Relaxed structures from a DFT study of the reaction SiCl3CH3(g) → SiCl2CH3* + Cl* (dissociative adsorption; SiCl2CH3 goes to the C atom and Cl to the Si atom) at an atom of a step's edge and a top atom bonded to it (bare C and bare Si) on otherwise H-covered 4H-SiC(0001) with bilayer steps

They can include metastable forms and reference structures, such as a clean host or a free molecule. Learned potentials proposed many of the starting structures, and made any amorphous part.

A slab (C81Cl3H65Si81), relaxed in r2SCAN+rVV10 with the first 96 atoms held:
230
Lattice="12.2996 0 0 0 21.3035 0 0 0 25" pbc="T T F"
H 0 1.775 6
H 3.075 1.775 6
H 6.15 1.775 6
H 9.225 1.775 6
H 1.537 4.438 6
H 4.612 4.438 6
H 7.687 4.438 6
H 10.762 4.438 6
H 0 7.101 6
H 3.075 7.101 6
H 6.15 7.101 6
H 9.225 7.101 6
H 1.537 9.764 6
H 4.612 9.764 6
H 7.687 9.764 6
H 10.762 9.764 6
H 0 12.427 6
H 3.075 12.427 6
H 6.15 12.427 6
H 9.225 12.427 6
H 1.537 15.09 6
H 4.612 15.09 6
H 7.687 15.09 6
H 10.762 15.09 6
H 0 17.753 6
H 3.075 17.753 6
H 6.15 17.753 6
H 9.225 17.753 6
H 1.537 20.416 6
H 4.612 20.416 6
H 7.687 20.416 6
H 10.762 20.416 6
C 0 1.775 7.08
C 3.075 1.775 7.08
C 6.15 1.775 7.08
C 9.225 1.775 7.08
C 1.537 4.438 7.08
C 4.612 4.438 7.08
C 7.687 4.438 7.08
C 10.762 4.438 7.08
C 0 7.101 7.08
C 3.075 7.101 7.08
C 6.15 7.101 7.08
C 9.225 7.101 7.08
C 1.537 9.764 7.08
C 4.612 9.764 7.08
C 7.687 9.764 7.08
C 10.762 9.764 7.08
C 0 12.427 7.08
C 3.075 12.427 7.08
C 6.15 12.427 7.08
C 9.225 12.427 7.08
C 1.537 15.09 7.08
C 4.612 15.09 7.08
C 7.687 15.09 7.08
C 10.762 15.09 7.08
C 0 17.753 7.08
C 3.075 17.753 7.08
C 6.15 17.753 7.08
C 9.225 17.753 7.08
C 1.537 20.416 7.08
C 4.612 20.416 7.08
C 7.687 20.416 7.08
C 10.762 20.416 7.08
Si 0 0 7.707
Si 3.075 0 7.707
Si 6.15 0 7.707
Si 9.225 0 7.707
Si 1.537 2.663 7.707
Si 4.612 2.663 7.707
Si 7.687 2.663 7.707
Si 10.762 2.663 7.707
Si 0 5.326 7.707
Si 3.075 5.326 7.707
Si 6.15 5.326 7.707
Si 9.225 5.326 7.707
Si 1.537 7.989 7.707
Si 4.612 7.989 7.707
Si 7.687 7.989 7.707
Si 10.762 7.989 7.707
Si 0 10.652 7.707
Si 3.075 10.652 7.707
Si 6.15 10.652 7.707
Si 9.225 10.652 7.707
Si 1.537 13.315 7.707
Si 4.612 13.315 7.707
Si 7.687 13.315 7.707
Si 10.762 13.315 7.707
Si 0 15.978 7.707
Si 3.075 15.978 7.707
Si 6.15 15.978 7.707
Si 9.225 15.978 7.707
Si 1.537 18.641 7.707
Si 4.612 18.641 7.707
Si 7.687 18.641 7.707
Si 10.762 18.641 7.707
C 0 0.006 9.546
C 3.075 0.007 9.547
C 6.15 0.007 9.547
C 9.225 0.007 9.547
C 1.537 2.65 9.578
C 4.613 2.651 9.579
C 7.687 2.651 9.579
C 10.762 2.65 9.579
C 0 5.298 9.601
C 3.074 5.297 9.6
C 6.15 5.298 9.608
C 9.225 5.298 9.602
C 1.537 7.969 9.602
C 4.61 7.973 9.59
C 7.687 7.967 9.603
C 10.762 7.969 9.603
C 0 10.645 9.608
C 3.073 10.647 9.607
C 6.153 10.646 9.607
C 9.229 10.646 9.609
C 1.538 13.322 9.594
C 4.613 13.319 9.599
C 7.688 13.322 9.594
C 10.762 13.321 9.596
C 0 15.996 9.6
C 3.075 15.995 9.6
C 6.15 15.995 9.6
C 9.225 15.995 9.6
C 1.538 18.677 9.65
C 10.762 18.677 9.65
C 4.613 18.677 9.65
C 7.687 18.678 9.65
Si 0 1.757 10.172
Si 3.075 1.757 10.172
Si 6.15 1.758 10.172
Si 9.225 1.757 10.172
Si 1.538 4.402 10.23
Si 4.608 4.402 10.231
Si 7.689 4.402 10.233
Si 10.764 4.401 10.23
Si 0.003 7.068 10.234
Si 3.078 7.07 10.233
Si 6.139 7.072 10.22
Si 9.227 7.066 10.233
Si 1.542 9.747 10.243
Si 7.689 9.749 10.217
Si 10.767 9.746 10.243
Si 0.002 12.429 10.205
Si 3.075 12.425 10.217
Si 6.151 12.426 10.216
Si 9.223 12.432 10.205
Si 1.538 15.099 10.212
Si 4.613 15.098 10.214
Si 7.687 15.099 10.213
Si 10.762 15.101 10.213
Si 0 17.771 10.245
Si 3.075 17.771 10.244
Si 6.15 17.771 10.244
Si 9.225 17.772 10.244
Si 4.609 9.763 10.286
Si 1.538 20.497 10.257
Si 4.612 20.497 10.257
Si 7.687 20.497 10.257
Si 10.762 20.496 10.257
H -0.001 12.464 11.697
H 3.059 12.476 11.706
H 6.172 12.474 11.706
H 9.221 12.46 11.699
H 1.537 15.094 11.704
H 4.613 15.099 11.705
H 7.687 15.092 11.704
H 10.762 15.094 11.704
H 0 17.736 11.737
H 3.075 17.736 11.736
H 6.15 17.736 11.736
H 9.225 17.737 11.736
C -0.001 1.587 12.048
C 3.075 1.59 12.048
C 6.15 1.591 12.049
C 9.225 1.589 12.049
C 1.535 4.293 12.118
C 4.613 4.298 12.119
C 7.689 4.296 12.121
C 10.763 4.295 12.119
C 0 6.995 12.121
C 3.066 6.992 12.12
C 9.227 6.994 12.122
C 1.542 9.639 12.115
C 7.69 9.636 12.112
C 10.763 9.638 12.12
C 4.604 9.662 12.112
C 6.158 6.997 12.155
Si 1.538 0.521 12.346
Si 4.612 0.522 12.347
Si 7.687 0.521 12.347
Si 10.763 0.519 12.346
Si 6.087 8.821 12.501
H 1.548 10.657 12.53
H 7.662 10.66 12.501
H 10.763 10.654 12.541
Si 0.001 3.363 12.719
Si 3.073 3.366 12.719
Si 6.149 3.366 12.72
Si 9.227 3.363 12.721
Si 1.539 6.089 12.732
Si 4.593 6.09 12.735
Si 7.701 6.084 12.742
Si 10.768 6.088 12.734
Si 0.011 8.774 12.748
Si 3.115 8.802 12.722
Si 9.23 8.768 12.748
H 1.538 21.204 13.698
H 4.613 21.206 13.699
H 7.687 21.206 13.7
H 10.762 21.201 13.698
H 4.417 11.466 13.886
H 12.298 3.349 14.21
H 3.076 3.352 14.21
H 6.15 3.355 14.211
H 9.227 3.35 14.211
H 1.533 6.091 14.225
H 4.602 6.084 14.228
H 7.707 6.084 14.235
H 10.762 6.097 14.226
H 0.002 8.777 14.24
H 3.073 8.767 14.218
H 9.224 8.778 14.238
Cl 6.15 8.822 15.045
C 4.413 11.574 14.977
Cl 7.61 11.812 15.019
H 4.373 12.63 15.251
H 3.539 11.061 15.38
Si 5.942 10.84 15.649
Cl 5.966 10.719 17.672

A slab (C81Cl3H65Si81), relaxed in r2SCAN+rVV10 with the first 96 atoms held:
230
Lattice="12.2996 0 0 0 21.3035 0 0 0 25" pbc="T T F"
H 0 1.775 6
H 3.075 1.775 6
H 6.15 1.775 6
H 9.225 1.775 6
H 1.537 4.438 6
H 4.612 4.438 6
H 7.687 4.438 6
H 10.762 4.438 6
H 0 7.101 6
H 3.075 7.101 6
H 6.15 7.101 6
H 9.225 7.101 6
H 1.537 9.764 6
H 4.612 9.764 6
H 7.687 9.764 6
H 10.762 9.764 6
H 0 12.427 6
H 3.075 12.427 6
H 6.15 12.427 6
H 9.225 12.427 6
H 1.537 15.09 6
H 4.612 15.09 6
H 7.687 15.09 6
H 10.762 15.09 6
H 0 17.753 6
H 3.075 17.753 6
H 6.15 17.753 6
H 9.225 17.753 6
H 1.537 20.416 6
H 4.612 20.416 6
H 7.687 20.416 6
H 10.762 20.416 6
C 0 1.775 7.08
C 3.075 1.775 7.08
C 6.15 1.775 7.08
C 9.225 1.775 7.08
C 1.537 4.438 7.08
C 4.612 4.438 7.08
C 7.687 4.438 7.08
C 10.762 4.438 7.08
C 0 7.101 7.08
C 3.075 7.101 7.08
C 6.15 7.101 7.08
C 9.225 7.101 7.08
C 1.537 9.764 7.08
C 4.612 9.764 7.08
C 7.687 9.764 7.08
C 10.762 9.764 7.08
C 0 12.427 7.08
C 3.075 12.427 7.08
C 6.15 12.427 7.08
C 9.225 12.427 7.08
C 1.537 15.09 7.08
C 4.612 15.09 7.08
C 7.687 15.09 7.08
C 10.762 15.09 7.08
C 0 17.753 7.08
C 3.075 17.753 7.08
C 6.15 17.753 7.08
C 9.225 17.753 7.08
C 1.537 20.416 7.08
C 4.612 20.416 7.08
C 7.687 20.416 7.08
C 10.762 20.416 7.08
Si 0 0 7.707
Si 3.075 0 7.707
Si 6.15 0 7.707
Si 9.225 0 7.707
Si 1.537 2.663 7.707
Si 4.612 2.663 7.707
Si 7.687 2.663 7.707
Si 10.762 2.663 7.707
Si 0 5.326 7.707
Si 3.075 5.326 7.707
Si 6.15 5.326 7.707
Si 9.225 5.326 7.707
Si 1.537 7.989 7.707
Si 4.612 7.989 7.707
Si 7.687 7.989 7.707
Si 10.762 7.989 7.707
Si 0 10.652 7.707
Si 3.075 10.652 7.707
Si 6.15 10.652 7.707
Si 9.225 10.652 7.707
Si 1.537 13.315 7.707
Si 4.612 13.315 7.707
Si 7.687 13.315 7.707
Si 10.762 13.315 7.707
Si 0 15.978 7.707
Si 3.075 15.978 7.707
Si 6.15 15.978 7.707
Si 9.225 15.978 7.707
Si 1.537 18.641 7.707
Si 4.612 18.641 7.707
Si 7.687 18.641 7.707
Si 10.762 18.641 7.707
C 0 0.006 9.546
C 3.075 0.007 9.546
C 6.15 0.007 9.547
C 9.225 0.007 9.546
C 1.537 2.649 9.578
C 4.613 2.65 9.579
C 7.687 2.651 9.579
C 10.762 2.65 9.579
C 0 5.298 9.601
C 3.074 5.297 9.6
C 6.15 5.298 9.608
C 9.225 5.298 9.602
C 1.537 7.969 9.601
C 4.61 7.973 9.591
C 7.687 7.968 9.605
C 10.762 7.969 9.603
C 0 10.645 9.607
C 3.073 10.647 9.607
C 6.153 10.646 9.607
C 9.229 10.646 9.61
C 1.538 13.322 9.594
C 4.613 13.319 9.598
C 7.689 13.322 9.592
C 10.762 13.321 9.596
C 0 15.995 9.6
C 3.075 15.994 9.6
C 6.15 15.995 9.6
C 9.225 15.996 9.6
C 1.538 18.677 9.65
C 4.613 18.677 9.65
C 7.687 18.677 9.65
C 10.762 18.677 9.65
Si 0 1.757 10.172
Si 3.074 1.757 10.172
Si 6.15 1.758 10.172
Si 9.225 1.757 10.172
Si 1.538 4.402 10.23
Si 4.608 4.401 10.23
Si 7.689 4.401 10.232
Si 10.764 4.401 10.23
Si 0.003 7.068 10.233
Si 3.078 7.07 10.234
Si 6.138 7.071 10.219
Si 9.227 7.067 10.233
Si 1.542 9.747 10.244
Si 10.767 9.745 10.243
Si 7.689 9.75 10.22
Si 0.003 12.429 10.205
Si 3.075 12.425 10.217
Si 6.151 12.428 10.21
Si 9.224 12.433 10.204
Si 1.538 15.098 10.213
Si 4.613 15.098 10.214
Si 7.687 15.1 10.211
Si 10.763 15.101 10.213
Si 0 17.772 10.244
Si 3.075 17.771 10.244
Si 6.15 17.771 10.244
Si 9.225 17.772 10.244
Si 4.608 9.763 10.29
Si 1.538 20.496 10.257
Si 4.612 20.497 10.257
Si 7.687 20.497 10.257
Si 10.762 20.496 10.257
H -0.001 12.464 11.697
H 3.062 12.478 11.706
H 6.176 12.482 11.697
H 9.219 12.462 11.698
H 1.537 15.094 11.704
H 4.614 15.096 11.705
H 7.688 15.09 11.703
H 10.762 15.094 11.704
H 0 17.736 11.736
H 3.075 17.736 11.736
H 6.15 17.736 11.736
H 9.225 17.737 11.736
C -0.001 1.587 12.048
C 3.075 1.589 12.048
C 6.15 1.59 12.049
C 9.225 1.588 12.048
C 1.535 4.292 12.118
C 4.613 4.297 12.117
C 7.689 4.295 12.12
C 10.762 4.295 12.118
C 0 6.994 12.121
C 3.066 6.992 12.12
C 9.227 6.994 12.123
C 1.541 9.638 12.115
C 7.688 9.637 12.121
C 10.763 9.637 12.119
C 4.603 9.662 12.117
C 6.157 6.994 12.153
Si 1.538 0.52 12.346
Si 4.612 0.521 12.347
Si 7.687 0.521 12.347
Si 10.762 0.519 12.346
Si 6.084 8.816 12.504
H 1.548 10.655 12.533
H 7.658 10.664 12.508
H 10.766 10.653 12.54
Si 0.001 3.363 12.719
Si 3.073 3.365 12.718
Si 6.148 3.366 12.72
Si 9.227 3.363 12.72
Si 1.539 6.089 12.733
Si 4.592 6.088 12.735
Si 7.7 6.082 12.741
Si 10.769 6.087 12.734
Si 0.012 8.773 12.748
Si 3.113 8.803 12.727
Si 9.233 8.767 12.748
H 5.124 11.59 13.737
H 1.538 21.203 13.698
H 4.613 21.204 13.698
H 7.687 21.204 13.699
H 10.761 21.201 13.697
H 12.298 3.349 14.21
H 3.076 3.352 14.209
H 6.149 3.355 14.211
H 9.226 3.35 14.211
H 1.532 6.09 14.225
H 4.6 6.078 14.227
H 7.706 6.081 14.233
H 10.762 6.096 14.226
H 0 8.776 14.239
H 3.072 8.764 14.22
H 9.231 8.784 14.239
H 6.759 12.089 14.235
C 5.741 11.91 14.584
Cl 6.177 8.724 15.049
H 5.349 12.84 15.002
Si 5.723 10.62 15.876
Cl 3.919 10.413 16.768
Cl 7.152 10.888 17.291

A slab (C81Cl3H65Si81), relaxed in r2SCAN+rVV10 with the first 96 atoms held:
230
Lattice="12.2996 0 0 0 21.3035 0 0 0 25" pbc="T T F"
H 0 1.775 6
H 3.075 1.775 6
H 6.15 1.775 6
H 9.225 1.775 6
H 1.537 4.438 6
H 4.612 4.438 6
H 7.687 4.438 6
H 10.762 4.438 6
H 0 7.101 6
H 3.075 7.101 6
H 6.15 7.101 6
H 9.225 7.101 6
H 1.537 9.764 6
H 4.612 9.764 6
H 7.687 9.764 6
H 10.762 9.764 6
H 0 12.427 6
H 3.075 12.427 6
H 6.15 12.427 6
H 9.225 12.427 6
H 1.537 15.09 6
H 4.612 15.09 6
H 7.687 15.09 6
H 10.762 15.09 6
H 0 17.753 6
H 3.075 17.753 6
H 6.15 17.753 6
H 9.225 17.753 6
H 1.537 20.416 6
H 4.612 20.416 6
H 7.687 20.416 6
H 10.762 20.416 6
C 0 1.775 7.08
C 3.075 1.775 7.08
C 6.15 1.775 7.08
C 9.225 1.775 7.08
C 1.537 4.438 7.08
C 4.612 4.438 7.08
C 7.687 4.438 7.08
C 10.762 4.438 7.08
C 0 7.101 7.08
C 3.075 7.101 7.08
C 6.15 7.101 7.08
C 9.225 7.101 7.08
C 1.537 9.764 7.08
C 4.612 9.764 7.08
C 7.687 9.764 7.08
C 10.762 9.764 7.08
C 0 12.427 7.08
C 3.075 12.427 7.08
C 6.15 12.427 7.08
C 9.225 12.427 7.08
C 1.537 15.09 7.08
C 4.612 15.09 7.08
C 7.687 15.09 7.08
C 10.762 15.09 7.08
C 0 17.753 7.08
C 3.075 17.753 7.08
C 6.15 17.753 7.08
C 9.225 17.753 7.08
C 1.537 20.416 7.08
C 4.612 20.416 7.08
C 7.687 20.416 7.08
C 10.762 20.416 7.08
Si 0 0 7.707
Si 3.075 0 7.707
Si 6.15 0 7.707
Si 9.225 0 7.707
Si 1.537 2.663 7.707
Si 4.612 2.663 7.707
Si 7.687 2.663 7.707
Si 10.762 2.663 7.707
Si 0 5.326 7.707
Si 3.075 5.326 7.707
Si 6.15 5.326 7.707
Si 9.225 5.326 7.707
Si 1.537 7.989 7.707
Si 4.612 7.989 7.707
Si 7.687 7.989 7.707
Si 10.762 7.989 7.707
Si 0 10.652 7.707
Si 3.075 10.652 7.707
Si 6.15 10.652 7.707
Si 9.225 10.652 7.707
Si 1.537 13.315 7.707
Si 4.612 13.315 7.707
Si 7.687 13.315 7.707
Si 10.762 13.315 7.707
Si 0 15.978 7.707
Si 3.075 15.978 7.707
Si 6.15 15.978 7.707
Si 9.225 15.978 7.707
Si 1.537 18.641 7.707
Si 4.612 18.641 7.707
Si 7.687 18.641 7.707
Si 10.762 18.641 7.707
C 0 0.007 9.546
C 3.075 0.007 9.546
C 6.15 0.008 9.547
C 9.225 0.007 9.546
C 1.537 2.65 9.578
C 4.613 2.651 9.579
C 7.687 2.651 9.579
C 10.762 2.65 9.579
C 0 5.298 9.601
C 3.074 5.297 9.6
C 6.15 5.298 9.608
C 9.225 5.298 9.602
C 1.537 7.969 9.601
C 4.609 7.972 9.588
C 7.687 7.967 9.603
C 10.762 7.969 9.603
C 0 10.645 9.607
C 3.073 10.647 9.606
C 6.153 10.646 9.607
C 9.229 10.646 9.609
C 1.538 13.321 9.593
C 4.613 13.319 9.599
C 7.688 13.322 9.593
C 10.762 13.321 9.596
C 0 15.995 9.6
C 3.075 15.994 9.6
C 6.15 15.995 9.6
C 9.225 15.996 9.6
C 1.538 18.677 9.65
C 4.613 18.677 9.65
C 7.687 18.677 9.65
C 10.762 18.677 9.649
Si 0 1.757 10.172
Si 3.075 1.757 10.172
Si 6.149 1.758 10.172
Si 9.225 1.757 10.172
Si 1.538 4.402 10.23
Si 4.608 4.402 10.231
Si 7.689 4.401 10.232
Si 10.764 4.402 10.23
Si 0.004 7.068 10.233
Si 3.078 7.071 10.235
Si 6.137 7.072 10.219
Si 9.227 7.066 10.231
Si 1.543 9.748 10.244
Si 7.689 9.749 10.215
Si 10.768 9.746 10.241
Si 0.003 12.429 10.205
Si 3.075 12.425 10.219
Si 6.15 12.427 10.217
Si 9.223 12.433 10.203
Si 1.538 15.098 10.213
Si 4.612 15.097 10.215
Si 7.687 15.1 10.211
Si 10.763 15.101 10.213
Si 0 17.772 10.244
Si 3.075 17.77 10.244
Si 6.15 17.771 10.244
Si 9.225 17.772 10.244
Si 4.608 9.762 10.287
Si 1.538 20.497 10.257
Si 4.613 20.497 10.257
Si 7.687 20.497 10.257
Si 10.762 20.497 10.256
H 3.059 12.476 11.707
H 6.175 12.475 11.706
H 9.221 12.46 11.698
H 12.298 12.464 11.697
H 1.537 15.094 11.704
H 4.613 15.098 11.706
H 7.689 15.092 11.703
H 10.762 15.094 11.704
H 0 17.737 11.736
H 3.075 17.736 11.736
H 6.15 17.737 11.736
H 9.225 17.737 11.736
C -0.001 1.587 12.048
C 3.075 1.589 12.048
C 6.15 1.59 12.049
C 9.225 1.588 12.048
C 1.535 4.293 12.118
C 4.613 4.298 12.119
C 7.689 4.295 12.12
C 10.763 4.296 12.118
C 0 6.995 12.121
C 3.066 6.994 12.121
C 9.227 6.994 12.122
C 1.542 9.64 12.115
C 7.689 9.638 12.115
C 10.764 9.638 12.119
C 4.603 9.657 12.108
C 6.158 6.996 12.155
Si 1.538 0.521 12.346
Si 4.612 0.521 12.346
Si 7.687 0.521 12.347
Si 10.762 0.519 12.346
Si 6.082 8.821 12.496
H 1.549 10.657 12.533
H 7.649 10.67 12.485
H 10.766 10.655 12.538
Si 0.001 3.363 12.719
Si 3.073 3.366 12.719
Si 6.149 3.366 12.72
Si 9.227 3.363 12.72
Si 1.54 6.09 12.733
Si 4.592 6.091 12.735
Si 7.7 6.082 12.742
Si 10.769 6.088 12.734
Si 0.013 8.774 12.747
Si 3.116 8.808 12.729
Si 9.232 8.767 12.742
H 1.538 21.203 13.698
H 4.613 21.205 13.698
H 7.687 21.204 13.698
H 10.761 21.202 13.698
H 12.297 3.35 14.21
H 3.075 3.352 14.209
H 6.15 3.355 14.211
H 9.227 3.351 14.211
H 1.531 6.089 14.225
H 4.602 6.083 14.228
H 7.71 6.08 14.234
H 10.761 6.098 14.226
H 3.075 8.771 14.223
H 9.229 8.778 14.234
H 12.297 8.777 14.239
H 8.084 11.596 14.424
Cl 4.787 11.819 14.93
Cl 6.158 8.766 15.065
C 7.918 11.437 15.49
Si 6.25 10.742 15.799
H 8.689 10.769 15.876
H 7.996 12.4 15.997
Cl 5.888 10.52 17.782
